Relaxed point defects in NaSrAg (Cmcm)

Each is one defect in a periodic cell, named by the atoms that it adds and removes. Nearby atoms may have rearranged, and its site needn't be the most stable one. Unless it was free, the lattice is the bulk crystal's, which may come from another functional.

One Na vacancy (Ag16Na15Sr16, net moment 0.1 μB), relaxed in r2SCAN:
47
Lattice="0 0 -9.3645 8.6068 0 14.0467 17.2136 -20.5036 28.0934" pbc="T T T"
Sr 2.155 -1.686 -3.513
Na 4.305 -4.13 -1.172
Ag 4.305 -0.729 -1.172
Sr 2.174 -1.709 1.169
Na 4.305 -4.13 3.51
Ag 4.305 -0.729 3.51
Na 6.456 -6.048 5.851
Sr 6.437 -1.709 5.851
Sr 8.609 -8.469 8.198
Na 8.609 -4.121 8.2
Ag 8.609 -0.766 8.221
Ag 10.758 -9.429 10.533
Na 6.456 -6.045 10.533
Na 10.761 -6.045 10.533
Sr 6.456 -1.686 10.533
Ag 8.609 -0.766 12.846
Ag 10.761 -11.06 12.88
Sr 8.609 -8.469 12.869
Sr 12.912 -8.48 12.874
Na 8.609 -4.121 12.867
Sr 12.935 -12.02 15.216
Ag 10.772 -9.412 15.216
Na 10.761 -6.048 15.216
Ag 10.761 -11.06 17.551
Ag 15.063 -11.06 17.562
Sr 12.912 -8.48 17.557
Na 15.144 -14.439 17.689
Ag 17.215 -19.757 19.898
Sr 12.889 -12.02 19.898
Sr 17.215 -11.931 19.898
Ag 15.052 -9.412 19.898
Na 15.144 -14.439 22.107
Ag 15.063 -11.06 22.234
Ag 17.215 -19.587 24.58
Na 17.215 -16.271 24.58
Sr 17.215 -12.016 24.58
Ag 15.066 -9.429 24.58
Sr 19.354 -18.666 26.963
Na 19.286 -14.439 27.053
Ag 21.547 -19.597 29.262
Na 21.678 -16.263 29.262
Na 19.286 -14.439 31.471
Sr 19.354 -18.666 31.562
Sr 23.683 -18.666 31.645
Ag 21.49 -19.597 33.945
Na 21.36 -16.263 33.945
Sr 23.683 -18.666 36.244

One Sr vacancy (Ag16Na16Sr15), relaxed in r2SCAN:
47
Lattice="0 0 -9.3645 8.6068 0 14.0467 17.2136 -20.5036 28.0934" pbc="T T T"
Sr 2.152 -1.751 -3.512
Na 4.303 -4.191 -1.171
Ag 4.303 -0.8 -1.171
Sr 2.155 -1.754 1.171
Na 4.303 -4.191 3.512
Ag 4.303 -0.8 3.512
Na 6.453 -6.13 5.853
Sr 6.452 -1.754 5.853
Sr 8.607 -8.59 8.141
Na 8.607 -4.193 8.181
Ag 8.607 -0.806 8.198
Ag 10.713 -9.47 10.535
Na 6.49 -6.138 10.535
Na 10.723 -6.138 10.535
Sr 6.455 -1.751 10.535
Ag 10.759 -11.106 12.898
Sr 8.607 -8.59 12.929
Sr 12.91 -8.555 12.876
Na 8.607 -4.193 12.889
Ag 8.607 -0.806 12.872
Sr 12.968 -12.026 15.217
Ag 10.805 -9.496 15.217
Na 10.761 -6.13 15.217
Ag 10.759 -11.106 17.536
Ag 15.061 -11.106 17.58
Sr 12.91 -8.555 17.558
Na 15.205 -14.319 17.728
Ag 17.214 -19.692 19.9
Na 17.214 -16.439 19.9
Sr 12.852 -12.026 19.9
Ag 15.016 -9.496 19.9
Na 15.205 -14.319 22.071
Na 19.223 -14.319 22.071
Ag 15.061 -11.106 22.219
Ag 17.214 -19.671 24.582
Na 17.214 -16.283 24.582
Sr 17.214 -12.028 24.582
Ag 15.107 -9.47 24.582
Sr 19.366 -18.725 26.932
Na 19.223 -14.319 27.092
Ag 21.524 -19.667 29.264
Na 21.606 -16.262 29.264
Sr 19.366 -18.725 31.596
Sr 23.668 -18.725 31.615
Ag 21.51 -19.667 33.946
Na 21.428 -16.262 33.946
Sr 23.668 -18.725 36.278

One Ag vacancy (Ag15Na16Sr16), relaxed in r2SCAN:
47
Lattice="0 0 -9.3645 8.6068 0 14.0467 17.2136 -20.5036 28.0934" pbc="T T T"
Sr 2.164 -1.754 -3.512
Na 4.303 -4.157 -1.171
Ag 4.303 -0.813 -1.171
Sr 6.443 -1.754 1.171
Sr 2.119 -1.74 1.171
Na 4.303 -4.157 3.512
Ag 4.303 -0.813 3.512
Na 6.463 -6.067 5.853
Sr 6.488 -1.74 5.853
Ag 10.759 -11.066 8.197
Sr 8.607 -8.488 8.194
Na 8.607 -4.169 8.202
Ag 8.607 -0.837 8.227
Ag 10.764 -9.429 10.535
Na 6.466 -6.072 10.535
Na 10.747 -6.072 10.535
Ag 8.607 -0.837 12.843
Ag 10.759 -11.066 12.873
Sr 8.607 -8.488 12.876
Sr 12.91 -8.485 12.876
Na 8.607 -4.169 12.868
Sr 12.906 -12.007 15.217
Ag 10.763 -9.431 15.217
Ag 15.056 -9.429 15.217
Na 10.75 -6.067 15.217
Na 15.062 -14.425 17.539
Ag 15.062 -11.066 17.556
Sr 12.91 -8.485 17.558
Na 17.214 -16.171 19.9
Sr 12.914 -12.007 19.9
Sr 17.214 -11.997 19.9
Ag 15.057 -9.431 19.9
Sr 19.355 -18.767 22.234
Ag 15.062 -11.066 22.243
Na 15.062 -14.425 22.26
Na 19.365 -14.425 22.26
Ag 17.214 -19.674 24.582
Na 17.214 -16.341 24.582
Sr 17.214 -12.009 24.582
Sr 19.355 -18.767 26.93
Na 19.365 -14.425 26.904
Ag 21.514 -19.672 29.264
Na 21.501 -16.353 29.264
Sr 23.679 -18.767 31.612
Ag 21.521 -19.672 33.946
Na 21.533 -16.353 33.946
Sr 23.679 -18.767 36.28
